Tetragonal CaZnAsN from first principles

This crystal was modelled from CaNiAsN (P4/nmm; itself a constructed crystal) by replacing Ni by Zn.

How was it computed?
The geometry is from r2SCAN (500 eV cutoff) under symmetry constraints. Values from the hybrid HSE06, PBEsol and the machine-learned potential PET-OMat-S follow a separate relaxation.

Computing times, on virtual CPUs of a shared AMD EPYC server
Method | k-points | One run
r2SCAN | 10×10×4 | 74 s on 1 CPU
PBEsol | 10×10×4 | 37 s on 1 CPU
r2SCAN+SOC | 10×10×4 | 85 s on 4 CPUs
HSE03 | 8×8×3 | 52 s on 4 CPUs
HSE06 | 8×8×3 | 52 s on 4 CPUs
PET-OMat-S | n/a | under 1 s on 1 CPU
One run is the wall time to compute the 8-atom cell from scratch, at fixed geometry with those k-points, plus any analysis of its bands, orbitals and charges, which differs between methods.

A machine-learned potential finds that this structure, once disturbed, distorts and gains at least 51 meV per atom. HSE06 tends to make a metal's bands too wide and its moments too large, so a GGA is often nearer to measurement. The density of states is a broadened average over interpolated bands, and can be 20% or more from the value at the Fermi level itself.

Where are the atoms?
The crystal is tetragonal, P4/nmm (No. 129, origin choice 1), with a = 3.914 Å, c = 8.981 Å. Its sites are N 2c (0, 1/2, 0.376); Ca 2c (1/2, 0, 0.372); Zn 2a (0, 0, 0); As 2c (0, 1/2, 0.172).

What is known of its stability?
At 0 K, PBEsol finds it unstable, with imaginary vibration at the zone centre (down to 139i cm⁻¹).

What does the calculation predict?
Method | Formation energy (eV/atom) | Volume per atom (Å³) | Density of states at E_F (states/eV per atom) | Highest phonon at Γ (cm⁻¹)
r2SCAN | −0.478 | 17.20 | 0.15 | n/a
HSE06 | −0.361 | 17.44 | 0.09 | 774
PBEsol | −0.404 | 16.90 | 0.23 | 742
PET-OMat-S | −0.388 | 17.78 | n/a | 713

It has no band gap in r2SCAN. It has none in HSE03 or HSE06 either.